Relaxed surfaces of AlMnV8 (P4/m)

Miller indices refer to the conventional cell with roughly a = 6.7 Å, c = 3.0 Å. A slab's termination, or an adsorbate's site, needn't be the most stable one. Unless it was free, the lattice is the bulk crystal's, which may come from another functional.

A (100) slab with V6 beyond the crystal's formula (4 Al, 4 Mn and 38 V atoms, net moment 6 μB), relaxed in r2SCAN:
46
Lattice="6.0635 0 0 -3.0317 6.7179 0 0 0 29.3558" pbc="T T F"
V -1.589 4.427 7.512
V 1.577 4.547 7.517
V 3.042 6.585 8.05
Al -0.063 6.653 7.955
V 4.578 1.992 8.717
V 1.49 2.075 8.651
V 3.017 4.041 9.447
V -0.01 4.065 9.395
V 1.547 6.045 10.02
V -1.557 6.037 10.06
V 0.017 1.349 10.625
V 3.008 1.345 10.586
Mn 1.512 3.355 11.344
Mn -1.498 3.356 11.363
V 0.003 5.364 12.014
V 3.048 5.36 12.043
V 1.538 0.679 12.595
V 4.548 0.686 12.569
V 0.02 2.649 13.322
V 3.034 2.647 13.318
V -1.498 4.611 14.016
V 1.53 4.604 13.995
Al -0.001 0 14.678
Al 3.06 0 14.678
V 1.534 2.107 15.339
V 4.561 2.114 15.361
V 0.003 4.07 16.038
V 3.052 4.069 16.034
V -1.493 6.039 16.761
V 1.517 6.031 16.786
V 0.016 1.358 17.313
V 3.034 1.354 17.342
Mn 1.534 3.362 17.993
Mn 4.544 3.362 18.012
V 3.049 5.368 18.731
V -0.024 5.373 18.769
V 1.475 0.681 19.296
V 4.579 0.673 19.336
V -0.015 2.677 19.909
V 3.021 2.653 19.961
V 1.546 4.726 20.639
V -1.542 4.643 20.705
V 0.011 0.133 21.306
Al 2.969 0.065 21.401
V 4.609 2.171 21.839
V 1.443 2.291 21.844

A (100) slab (8 Al, 8 Mn and 64 V atoms, net moment 15.9 μB), relaxed in r2SCAN:
80
Lattice="6.0635 0 0 0 13.4358 0 0 0 27.9958" pbc="T T F"
Al 0.078 0.017 7.457
Al 2.953 0.017 7.457
V 4.548 2.139 8.046
V 1.516 2.196 8.027
V 4.548 8.515 8.102
V 1.516 8.62 8.155
V 0.029 4.096 8.705
V 3.002 4.096 8.705
V 3.072 10.775 8.738
V 6.023 10.775 8.738
V 4.548 5.989 9.393
V 1.516 6.063 9.35
V 4.548 12.807 9.434
V 1.516 12.767 9.536
V 0.009 1.416 9.944
V 3.023 1.416 9.944
V 3.071 8.059 9.97
V 6.024 8.059 9.97
Mn 4.548 3.381 10.646
Mn 1.516 10.084 10.636
Mn 4.548 10.076 10.636
Mn 1.516 3.392 10.672
V 0.004 5.335 11.347
V 3.028 5.335 11.347
V 3.039 12.112 11.375
V 6.056 12.112 11.375
V 1.516 0.697 11.921
V 4.548 0.715 11.896
V 1.516 7.4 11.911
V 4.548 7.372 11.918
V 0.009 2.657 12.643
V 3.023 2.657 12.643
V 3.036 9.368 12.652
V 6.06 9.368 12.652
V 1.516 4.611 13.318
V 4.548 4.603 13.337
V 1.516 11.339 13.335
V 4.548 11.327 13.308
Al 3.042 0.006 13.991
Al 6.054 0.006 13.991
Al 0.01 6.712 14.005
Al 3.022 6.712 14.005
V 1.516 2.115 14.659
V 4.548 2.107 14.678
V 1.516 8.826 14.688
V 4.548 8.814 14.661
V 0.004 10.786 15.344
V 3.028 10.786 15.344
V 3.041 4.061 15.353
V 6.054 4.061 15.353
V 1.516 6.003 16.1
V 4.548 6.021 16.074
V 1.516 12.781 16.078
V 4.548 12.754 16.085
V 3.035 1.383 16.649
V 6.06 1.383 16.649
V 0.008 8.042 16.621
V 3.024 8.042 16.621
Mn 1.516 3.337 17.35
Mn 4.548 3.326 17.324
Mn 1.516 10.077 17.36
Mn 4.548 10.07 17.36
V 0.039 12.094 18.025
V 2.993 12.094 18.025
V 3.041 5.302 18.052
V 6.054 5.302 18.052
V 4.548 7.387 18.46
V 1.516 0.729 18.603
V 4.548 0.655 18.645
V 1.516 7.347 18.562
V 3.061 2.622 19.291
V 6.034 2.622 19.291
V 0.04 9.379 19.257
V 2.992 9.379 19.257
V 4.548 11.534 19.841
V 1.516 11.639 19.894
V 4.548 4.522 19.968
V 1.516 4.579 19.95
Al 3.11 6.701 20.539
Al 5.985 6.701 20.539

A (100) slab with Mn2V30 beyond the crystal's formula (6 Al, 8 Mn and 78 V atoms, net moment 9.9 μB), relaxed in r2SCAN:
92
Lattice="6.0635 0 0 0 13.4358 0 0 0 29.3558" pbc="T T F"
V 4.542 4.548 7.511
V 1.506 4.667 7.517
V 1.46 11.086 7.511
V 4.64 11.223 7.523
Al 2.987 13.336 7.942
V 3.056 6.603 8.109
V 6.012 6.596 8.112
V 0.035 13.264 8.053
V 1.508 2.056 8.612
V 4.594 1.99 8.678
V 1.498 8.63 8.702
V 4.526 8.722 8.654
V 0.006 4.056 9.397
V 3.006 4.067 9.386
V 3.028 10.755 9.399
V 0 10.729 9.455
V 1.502 6.046 10.01
V 4.534 6.045 10.015
V 1.491 12.742 10.048
V 4.592 12.755 10.012
V 0.037 1.337 10.602
V 3.013 1.344 10.566
V 3.043 8.065 10.635
V 6.033 8.061 10.634
Mn 1.521 3.345 11.33
Mn 4.545 3.358 11.354
Mn 1.536 10.078 11.368
Mn 4.54 10.076 11.351
V 3.039 5.365 12.016
V 6.056 5.366 12.013
V 0.015 12.08 12.04
V 3.03 12.086 12.008
V 1.535 0.681 12.593
V 4.547 0.688 12.562
V 1.517 7.411 12.573
V 4.547 7.412 12.625
V 0.018 2.646 13.316
V 3.029 2.648 13.314
V 3.041 9.372 13.326
V 6.06 9.368 13.326
V 1.52 4.603 13.986
V 4.553 4.62 14.01
V 1.526 11.329 14.021
V 4.555 11.326 13.996
Al 3.056 0 14.678
Al 6.058 0 14.678
Al 0.029 6.718 14.678
Al 3.007 6.718 14.678
V 1.526 2.107 15.335
V 4.553 8.816 15.345
V 4.555 2.11 15.36
V 1.52 8.833 15.37
V 3.041 4.064 16.03
V 6.06 4.068 16.03
V 0.018 10.789 16.04
V 3.029 10.788 16.042
V 4.547 6.024 16.731
V 1.517 6.025 16.783
V 4.547 12.748 16.793
V 1.535 12.755 16.763
V 0.015 1.356 17.316
V 3.03 1.35 17.348
V 3.039 8.071 17.34
V 6.056 8.069 17.343
Mn 1.536 3.358 17.988
Mn 4.54 3.36 18.005
Mn 1.521 10.091 18.026
Mn 4.545 10.078 18.002
V 3.043 5.371 18.721
V 6.033 5.375 18.722
V 0.037 12.099 18.754
V 3.013 12.091 18.79
V 1.491 0.694 19.308
V 4.592 0.681 19.344
V 1.502 7.39 19.346
V 4.534 7.391 19.341
V 0 2.707 19.901
V 3.028 2.681 19.957
V 0.006 9.379 19.959
V 3.006 9.369 19.969
V 4.526 4.714 20.702
V 1.498 4.806 20.654
V 1.508 11.38 20.744
V 4.594 11.446 20.677
V 3.056 6.833 21.247
V 6.012 6.84 21.243
V 0.035 0.171 21.303
Al 2.987 0.1 21.414
V 4.64 2.213 21.833
V 1.46 2.35 21.845
V 1.506 8.769 21.839
V 4.542 8.888 21.844

A (100) slab with Mn2V24 beyond the crystal's formula (2 Al, 4 Mn and 40 V atoms, net moment 5.2 μB), relaxed in r2SCAN:
46
Lattice="6.0635 0 0 -3.0317 6.7179 0 0 0 29.3558" pbc="T T F"
V -1.516 4.462 7.526
V 1.516 4.614 7.525
V -0.042 6.559 8.11
V 3.074 6.559 8.11
V 1.516 1.98 8.62
V 4.548 1.898 8.671
V 0.012 4.022 9.402
V 3.019 4.022 9.402
V -1.516 6.025 10.01
V 1.516 6.037 9.998
V 0.026 1.339 10.613
V 3.006 1.339 10.613
Mn 1.516 3.348 11.338
Mn 4.548 3.357 11.36
V -0.008 5.363 12.012
V 3.04 5.363 12.012
V 1.516 0.686 12.617
V 4.548 0.695 12.569
V 0.009 2.649 13.321
V 3.023 2.649 13.321
V -1.516 4.62 14.015
V 1.516 4.604 13.989
Al 3.057 0 14.678
Al 6.038 0 14.678
V 1.516 2.098 15.341
V 4.548 2.114 15.367
V -0.009 4.069 16.035
V 3.041 4.069 16.035
V -1.516 6.032 16.739
V 1.516 6.023 16.787
V 0.008 1.355 17.343
V 3.024 1.355 17.343
Mn -1.516 3.369 18.018
Mn 1.516 3.361 17.996
V -0.026 5.378 18.743
V 3.058 5.378 18.743
V 1.516 0.693 19.346
V 4.548 0.681 19.358
V -0.012 2.696 19.954
V 3.044 2.696 19.954
V -1.516 4.738 20.736
V 1.516 4.82 20.685
V 0.042 0.159 21.246
V 2.99 0.159 21.246
V 4.548 2.104 21.831
V 1.516 2.256 21.83

A (100) slab with Al4V2 beyond the crystal's formula (8 Al, 4 Mn and 34 V atoms, net moment 5 μB), relaxed in r2SCAN:
46
Lattice="6.0635 0 0 -3.0317 6.7179 0 0 0 29.3558" pbc="T T F"
Al -1.516 4.615 7.326
V 1.516 4.498 7.418
Al 0.002 0 8.015
Al 3.029 0 8.015
V 1.516 2.162 8.689
V 4.548 2.163 8.662
V 0.01 4.098 9.397
V 3.022 4.098 9.397
V 1.516 6 10.095
V -1.516 6.044 10.15
V 0.006 1.364 10.575
V 3.025 1.364 10.575
Mn 4.548 3.349 11.348
Mn 1.516 3.349 11.358
V -0.004 5.347 12.048
V 3.036 5.347 12.048
V 1.516 0.685 12.567
V 4.548 0.683 12.557
V 0.004 2.638 13.321
V 3.027 2.638 13.321
V -1.516 4.59 14.024
V 1.516 4.605 13.995
Al 0.002 6.717 14.674
Al 3.03 6.717 14.674
V 1.516 2.12 15.344
V 4.548 2.112 15.359
V -0.005 4.079 16.038
V 3.037 4.079 16.038
V -1.516 6.036 16.785
V 1.516 6.032 16.785
V -0.001 1.356 17.299
V 3.033 1.356 17.299
Mn 1.516 3.381 18
Mn 4.548 3.353 18.044
V -0.023 5.363 18.784
V 3.054 5.363 18.784
V 1.516 0.716 19.164
V 4.548 0.652 19.245
V 0.004 2.611 19.972
V 3.027 2.611 19.972
V 1.516 4.633 20.618
V -1.516 4.513 20.789
Al 0.082 0.025 21.313
Al 2.95 0.025 21.313
Al 4.548 2.06 22.022
V 1.516 2.296 21.978

A (100) slab with Al4V6 beyond the crystal's formula (8 Al, 4 Mn and 38 V atoms, net moment 9.3 μB), relaxed in r2SCAN:
50
Lattice="6.0635 0 0 -3.0317 6.7179 0 0 0 30.7227" pbc="T T F"
V 3.05 2.531 7.413
Al -0.009 2.573 7.382
V -1.6 4.561 8.045
V 1.581 4.56 8.086
Al 6.035 0.043 8.669
Al 0.011 6.663 8.69
V 1.568 2.059 9.377
V 4.487 2.108 9.405
V -0.002 4.063 9.995
V 3.017 4.062 10.037
V -1.532 6.028 10.795
V 1.519 6.018 10.795
V 0.01 1.365 11.291
V 3.034 1.357 11.321
Mn -1.509 3.357 12.024
Mn 1.514 3.354 12.02
V 0.003 5.345 12.725
V 3.025 5.354 12.733
V 1.516 0.677 13.249
V 4.554 0.676 13.255
V 0.01 2.639 14.007
V 3.025 2.638 14.013
V -1.512 4.594 14.685
V 1.518 4.608 14.684
Al 0.008 0 15.361
Al 3.03 0 15.361
V 1.52 2.123 16.038
V 4.55 2.11 16.039
V -0.007 4.08 16.71
V 3.042 4.079 16.716
V -1.516 6.041 17.474
V 1.523 6.042 17.467
V -0.006 1.364 17.99
V 3.035 1.373 17.997
Mn -1.518 3.364 18.702
Mn 1.523 3.361 18.699
V 0.002 5.361 19.402
V 3.041 5.353 19.432
V 1.5 0.69 19.928
V 4.551 0.7 19.928
V -0.015 2.656 20.686
V 3.03 2.655 20.727
V 1.455 4.61 21.317
V -1.463 4.659 21.346
Al 3.043 0.055 22.032
Al 3.003 6.674 22.054
V 4.613 2.157 22.637
V 1.432 2.157 22.678
Al 3.022 4.145 23.34
V 0.018 4.187 23.31

A (100) slab with Al8V4 beyond the crystal's formula (16 Al, 8 Mn and 68 V atoms, net moment 9.5 μB), relaxed in r2SCAN:
92
Lattice="7.3703 0 0 -2.382 11.0535 0 0 0 29.3558" pbc="T T F"
Al 2.438 10.511 7.338
V 5.983 2.232 7.42
V -0.187 5.171 7.395
Al 1.222 7.775 7.358
Al 1.227 2.869 8.001
Al 2.46 5.51 8.036
Al 4.978 10.994 8.014
Al 3.75 8.283 8.072
V 3.85 3.271 8.628
V -1.046 8.741 8.641
V 2.554 0.551 8.656
V 5.034 6.01 8.751
V 6.228 3.828 9.343
V 4.974 1.085 9.373
V 0.1 6.606 9.419
V 1.343 9.373 9.434
V -0.018 1.672 10.052
V 2.496 7.187 10.147
V 1.217 4.449 10.173
V 3.733 9.944 10.168
V -1.155 10.482 10.548
V 2.49 2.225 10.555
V 3.727 4.95 10.597
V 4.985 7.744 10.607
Mn 3.663 0 11.338
Mn 4.923 2.764 11.331
Mn 0.049 8.29 11.343
Mn 6.165 5.528 11.365
V 6.119 0.563 12.029
V -0.005 3.324 12.04
V 1.26 6.082 12.072
V 2.506 8.851 12.065
V 1.247 1.095 12.541
V 2.49 3.862 12.57
V 3.749 6.627 12.584
V 4.992 9.393 12.574
V 3.653 1.684 13.311
V 4.896 4.434 13.324
V -1.218 7.208 13.331
V 0.021 9.964 13.316
V 6.066 2.251 13.987
V -0.065 5.015 14.018
V 1.195 7.776 13.999
V 2.433 10.545 14.013
Al 0.006 0.011 14.672
Al 1.245 2.753 14.673
Al 2.493 5.523 14.684
Al 3.741 8.289 14.682
V 3.804 3.268 15.346
V -1.071 8.801 15.336
V 2.554 0.51 15.359
V 5.041 6.039 15.368
V 4.967 1.078 16.03
V 6.218 3.851 16.039
V 0.086 6.606 16.042
V 1.337 9.382 16.032
V 0.007 1.664 16.799
V 1.255 4.416 16.796
V 2.485 7.189 16.789
V 3.74 9.963 16.77
V 2.501 2.193 17.314
V 3.73 4.971 17.305
V 4.979 7.736 17.297
V -1.134 10.486 17.31
Mn 3.696 0.003 18.009
Mn 4.956 2.751 18.009
Mn -1.186 5.513 18.028
Mn 0.062 8.274 18.002
V 6.133 0.536 18.773
V 0.032 3.325 18.799
V 1.248 6.075 18.799
V 2.502 8.876 18.752
V 2.523 3.856 19.189
V 3.724 6.647 19.237
V 4.996 9.383 19.18
V 1.283 1.079 19.285
V -1.238 7.208 19.922
V 3.64 1.686 20.014
V 4.892 4.451 19.954
V 0.023 9.975 19.962
V 6.086 2.226 20.656
V 1.185 7.798 20.658
V 2.398 10.593 20.684
V -0.118 4.975 20.766
Al 2.474 5.479 21.313
Al 3.747 8.353 21.291
Al 4.982 11.002 21.348
Al 1.335 2.771 21.35
V 2.629 0.42 21.93
V 3.989 3.298 21.969
Al 4.99 6.086 21.995
Al -1.075 8.782 22.021

A (100) slab with Al3Mn5V4 beyond the crystal's formula (6 Al, 8 Mn and 28 V atoms, net moment 1.8 μB), relaxed in r2SCAN:
42
Lattice="6.0635 0 0 -3.0317 6.7179 0 0 0 27.9958" pbc="T T F"
Al 0.038 0.067 7.432
Al 2.994 0.067 7.432
Mn 1.516 2.197 8.009
Mn 4.548 2.166 8.007
V -0.008 4.178 8.658
V 3.04 4.178 8.658
V 1.516 6.081 9.439
V -1.516 6.105 9.517
V 0 1.416 9.927
V 3.032 1.416 9.927
Mn -1.516 3.387 10.626
Mn 1.516 3.39 10.628
V 0.006 5.372 11.372
V 3.026 5.372 11.372
V 1.516 0.678 11.9
V 4.548 0.678 11.912
V 0.003 2.64 12.643
V 3.029 2.64 12.643
V -1.516 4.605 13.34
V 1.516 4.613 13.32
Al 0.006 0 13.998
Al 3.026 0 13.998
V 1.516 2.113 14.656
V 4.548 2.105 14.676
V -0.003 4.077 15.353
V 3.035 4.077 15.353
V -1.516 6.04 16.096
V 1.516 6.04 16.084
V -0.006 1.346 16.624
V 3.038 1.346 16.624
Mn 1.516 3.331 17.37
Mn 4.548 3.328 17.368
V 0 5.302 18.069
V 3.032 5.302 18.069
V 1.516 0.613 18.479
V 4.548 0.637 18.557
V 0.008 2.54 19.338
V 3.024 2.54 19.338
Mn -1.516 4.521 19.986
Mn 1.516 4.552 19.989
Al -2.994 6.651 20.564
Al -0.038 6.651 20.564

A (100) slab with Al10V2 beyond the crystal's formula (18 Al, 8 Mn and 66 V atoms, net moment 9.5 μB), relaxed in r2SCAN:
92
Lattice="7.3703 0 0 -2.382 11.0535 0 0 0 29.3558" pbc="T T F"
Al -0.061 5.016 7.335
Al 2.457 10.534 7.338
V 5.959 2.306 7.393
Al 1.22 7.745 7.386
Al 0.003 0.02 8.002
Al 1.244 2.785 8.002
Al 2.49 5.483 8.043
Al 3.76 8.28 8.042
V 2.573 0.537 8.669
V 3.839 3.247 8.688
V 5.052 5.998 8.703
V -1.062 8.807 8.681
V 4.983 1.092 9.381
V 6.213 3.833 9.392
V 0.091 6.601 9.437
V 1.348 9.371 9.419
V -0.042 1.69 10.081
V 2.481 7.184 10.121
V 3.731 9.952 10.137
V 1.233 4.434 10.154
V 2.485 2.226 10.57
V 3.725 4.949 10.597
V 4.978 7.739 10.58
V -1.16 10.492 10.555
Mn 3.668 0.001 11.339
Mn 0.048 8.296 11.348
Mn 4.92 2.765 11.351
Mn 6.173 5.536 11.355
V 6.115 0.559 12.036
V 0 3.332 12.045
V 1.256 6.082 12.061
V 2.502 8.849 12.051
V 1.244 1.094 12.544
V 2.496 3.861 12.581
V 3.749 6.628 12.564
V 4.987 9.39 12.565
V 3.65 1.682 13.315
V 4.898 4.437 13.322
V -1.22 7.208 13.324
V 0.018 9.962 13.317
V 6.065 2.251 13.985
V -0.061 5.018 14.025
V 1.191 7.777 13.994
V 2.43 10.542 14.014
Al 0.001 0.003 14.668
Al 1.242 2.753 14.672
Al 2.498 5.537 14.683
Al 3.738 8.284 14.678
V 3.797 3.274 15.341
V -1.074 8.799 15.345
V 2.548 0.508 15.361
V 5.047 6.041 15.371
V 4.962 1.078 16.029
V 6.217 3.853 16.036
V 0.088 6.606 16.046
V 1.339 9.38 16.039
V -0.003 1.659 16.784
V 1.252 4.422 16.785
V 2.491 7.196 16.804
V 3.733 9.958 16.765
V 2.487 2.203 17.293
V 3.733 4.969 17.306
V 4.978 7.739 17.315
V -1.15 10.488 17.301
Mn 3.691 0.004 18.024
Mn 4.953 2.753 17.996
Mn 6.178 5.522 18.037
Mn 0.074 8.282 18.015
V 6.138 0.529 18.762
V 0.031 3.331 18.776
V 1.254 6.059 18.8
V 2.528 8.875 18.785
V 1.252 1.096 19.234
V 2.533 3.841 19.169
V 5.027 9.381 19.217
V 3.724 6.64 19.267
V 0.028 9.983 19.943
V 3.645 1.696 19.96
V 4.876 4.444 19.966
V -1.24 7.2 19.955
V 6.091 2.246 20.607
V 1.21 7.758 20.655
V 2.413 10.618 20.721
V -0.131 4.989 20.751
Al 1.308 2.796 21.319
Al 2.465 5.424 21.32
Al 3.747 8.359 21.323
Al -2.38 11.042 21.322
Al 2.541 0.539 22.013
V 3.97 3.201 21.993
Al 4.972 6.05 22.004
Al -1.065 8.808 22.003

A (100) slab with Al6V4 beyond the crystal's formula (10 Al, 4 Mn and 36 V atoms, net moment 9.1 μB), relaxed in r2SCAN:
50
Lattice="6.0635 0 0 -3.0317 6.7179 0 0 0 30.7227" pbc="T T F"
V 3.044 2.486 7.347
Al -0.038 2.567 7.316
Al -1.541 4.676 7.906
V 1.54 4.606 8.058
Al 3.006 0.028 8.738
Al 0.008 0.088 8.727
V 4.496 2.139 9.371
V 1.551 2.176 9.351
V 0.017 4.09 10.018
V 3.023 4.083 10.037
V -1.527 6.03 10.843
V 1.514 5.992 10.78
V 0 1.381 11.282
V 3.036 1.37 11.304
Mn -1.509 3.347 12.02
Mn 1.524 3.345 12.03
V 0.005 5.335 12.727
V 3.034 5.339 12.728
V 1.52 0.663 13.247
V 4.56 0.669 13.254
V 0.016 2.626 14.006
V 3.032 2.627 14.011
V -1.504 4.583 14.693
V 1.526 4.596 14.682
Al -3.019 6.706 15.361
Al 0.006 6.705 15.362
V 1.525 2.107 16.037
V 4.555 2.098 16.038
V 0.002 4.067 16.718
V 3.048 4.067 16.718
V -1.511 6.036 17.477
V 1.532 6.032 17.475
V -0.003 1.355 17.989
V 3.04 1.359 17.996
Mn -1.513 3.353 18.709
Mn 1.52 3.359 18.702
V 3.047 5.344 19.433
V -0.007 5.352 19.417
V 1.5 0.693 19.913
V 4.554 0.689 19.919
V -0.009 2.641 20.682
V 3.012 2.65 20.701
V -1.47 4.631 21.347
V 1.444 4.582 21.341
Al 3.02 0.014 21.995
Al 3.027 6.655 22.003
V 1.424 2.143 22.721
Al 4.572 2.073 22.793
V 0.002 4.216 23.387
Al 3.034 4.165 23.36

A (100) slab with Al6V4 beyond the crystal's formula (10 Al, 4 Mn and 36 V atoms, net moment 5.6 μB), relaxed in r2SCAN:
50
Lattice="6.0635 0 0 -3.0317 6.7179 0 0 0 30.7227" pbc="T T F"
Al -0.034 2.583 7.392
Al 3.066 2.583 7.392
V 1.516 4.617 7.998
V -1.516 4.65 7.965
Al -0.005 0.034 8.66
Al 3.037 0.034 8.66
V 1.516 2.078 9.452
V 4.548 2.067 9.509
V 0.01 4.07 9.972
V 3.022 4.07 9.972
V -1.516 6.005 10.764
V 1.516 6.012 10.751
V 0.014 1.36 11.328
V 3.017 1.36 11.328
Mn -1.516 3.371 12.024
Mn 1.516 3.373 12.018
V 0.009 5.347 12.721
V 3.023 5.347 12.721
V 1.516 0.676 13.245
V 4.548 0.675 13.259
V 0.007 2.646 14.008
V 3.025 2.646 14.008
V -1.516 4.593 14.689
V 1.516 4.612 14.691
Al 0.01 0 15.361
Al 3.022 0 15.361
V 1.516 2.125 16.034
V 4.548 2.106 16.032
V -0.007 4.072 16.715
V 3.038 4.072 16.715
V -1.516 6.042 17.478
V 1.516 6.043 17.464
V -0.009 1.371 18.002
V 3.04 1.371 18.002
Mn 1.516 3.347 18.699
Mn 4.548 3.345 18.704
V -0.014 5.357 19.395
V 3.046 5.357 19.395
V 1.516 0.713 19.959
V 4.548 0.705 19.972
V -0.01 2.648 20.751
V 3.042 2.648 20.751
V 1.516 4.651 21.214
V -1.516 4.64 21.271
Al 0.005 6.683 22.063
Al 3.027 6.683 22.063
V 4.548 2.101 22.724
V 1.516 2.068 22.757
Al 0.034 4.135 23.331
Al 2.998 4.135 23.331

A (100) slab with Al7Mn beyond the crystal's formula (10 Al, 4 Mn and 24 V atoms, net moment 0.1 μB), relaxed in r2SCAN:
38
Lattice="6.0635 0 0 -3.0317 6.7179 0 0 0 26.6404" pbc="T T F"
Al 1.516 1.973 7.268
Al 4.548 1.971 7.268
Al 0.003 4.072 8.004
Al 3.028 4.072 8.004
V -1.516 6.164 8.683
V 1.516 6.157 8.721
V -0.003 1.409 9.303
V 3.034 1.409 9.303
Mn 1.516 3.342 10.046
Mn 4.548 3.331 10.046
V -0.011 5.379 10.601
V 3.042 5.379 10.601
V 4.548 0.637 11.239
V 1.516 0.667 11.211
V -0.01 2.626 11.985
V 3.042 2.626 11.985
V -1.516 4.61 12.626
V 1.516 4.626 12.626
Al 0.019 0 13.32
Al 3.013 0 13.32
V 1.516 2.108 14.014
V 4.548 2.092 14.014
V 0.01 4.092 14.655
V 3.022 4.092 14.655
V -1.516 6.05 15.43
V 1.516 6.081 15.401
V 0.011 1.339 16.039
V 3.021 1.339 16.039
Mn -1.516 3.376 16.594
Mn 1.516 3.387 16.595
V 0.003 5.309 17.338
V 3.029 5.309 17.338
V 4.548 0.561 17.919
V 1.516 0.554 17.957
Al -0.003 2.646 18.636
Al 3.035 2.646 18.636
Al -1.516 4.744 19.372
Al 1.516 4.747 19.373

A (100) slab with Al8V2 beyond the crystal's formula (12 Al, 4 Mn and 34 V atoms, net moment 1.6 μB), relaxed in r2SCAN:
50
Lattice="6.0635 0 0 -3.0317 6.7179 0 0 0 30.7227" pbc="T T F"
Al -0.034 2.616 7.401
Al 3.066 2.616 7.401
Al -1.516 4.748 7.879
V 1.516 4.708 7.962
Al 0.031 0.091 8.752
Al 3 0.091 8.752
V 4.548 2.117 9.479
V 1.516 2.155 9.489
V 0.01 4.059 10.003
V 3.022 4.059 10.003
V 1.516 5.952 10.744
V -1.516 5.976 10.818
V -0.004 1.363 11.312
V 3.036 1.363 11.312
Mn 4.548 3.356 12.039
Mn 1.516 3.353 12.057
V 0.005 5.336 12.718
V 3.026 5.336 12.718
V 1.516 0.661 13.244
V 4.548 0.663 13.241
V 0.007 2.624 14.009
V 3.025 2.624 14.009
V -1.516 4.586 14.696
V 1.516 4.599 14.684
Al -3.029 6.71 15.357
Al -0.003 6.71 15.357
V 1.516 2.108 16.038
V 4.548 2.104 16.028
V -0.007 4.075 16.715
V 3.039 4.075 16.715
V -1.516 6.048 17.482
V 1.516 6.049 17.471
V -0.004 1.366 17.998
V 3.036 1.366 17.998
Mn -1.516 3.362 18.69
Mn 1.516 3.351 18.677
V -0.014 5.357 19.409
V 3.046 5.357 19.409
V 4.548 0.733 19.905
V 1.516 0.726 19.952
V 0.013 2.656 20.732
V 3.019 2.656 20.732
V 1.516 4.599 21.188
V -1.516 4.637 21.289
Al 0.032 6.653 21.966
Al 2.999 6.653 21.966
V 1.516 1.969 22.818
Al 4.548 2.013 22.82
Al 0.048 4.118 23.303
Al 2.984 4.118 23.303

A (100) slab with Mn6V20 beyond the crystal's formula (2 Al, 8 Mn and 36 V atoms, net moment 1.6 μB), relaxed in r2SCAN:
46
Lattice="6.0635 0 0 -3.0317 6.7179 0 0 0 29.3558" pbc="T T F"
V 1.516 4.417 7.444
V -1.516 4.406 7.456
Mn 0.045 6.577 7.994
Mn 2.987 6.577 7.994
V 4.548 2.047 8.681
V 1.516 2.052 8.768
V -0.008 4.028 9.42
V 3.04 4.028 9.42
V -1.516 6.033 9.975
V 1.516 5.986 10.007
V 0.003 1.351 10.631
V 3.029 1.351 10.631
Mn 1.516 3.326 11.4
Mn -1.516 3.368 11.402
V -0.005 5.347 11.993
V 3.037 5.347 11.993
V 4.548 0.68 12.523
V 1.516 0.677 12.599
V 0 2.64 13.328
V 3.032 2.64 13.328
V -1.516 4.625 14.018
V 1.516 4.597 13.998
Al 3.073 0 14.678
Al 6.022 0 14.678
V 1.516 2.093 15.338
V 4.548 2.121 15.358
V 0 4.078 16.028
V 3.032 4.078 16.028
V -1.516 6.041 16.757
V 1.516 6.038 16.833
V 0.005 1.371 17.363
V 3.027 1.371 17.363
Mn -1.516 3.392 17.956
Mn 1.516 3.35 17.954
V -0.003 5.367 18.725
V 3.035 5.367 18.725
V 4.548 0.732 19.349
V 1.516 0.684 19.38
V 0.008 2.689 19.936
V 3.024 2.689 19.936
V -1.516 4.666 20.588
V 1.516 4.671 20.675
Mn -0.045 0.141 21.362
Mn 3.077 0.141 21.362
V 1.516 2.312 21.9
V 4.548 2.301 21.912
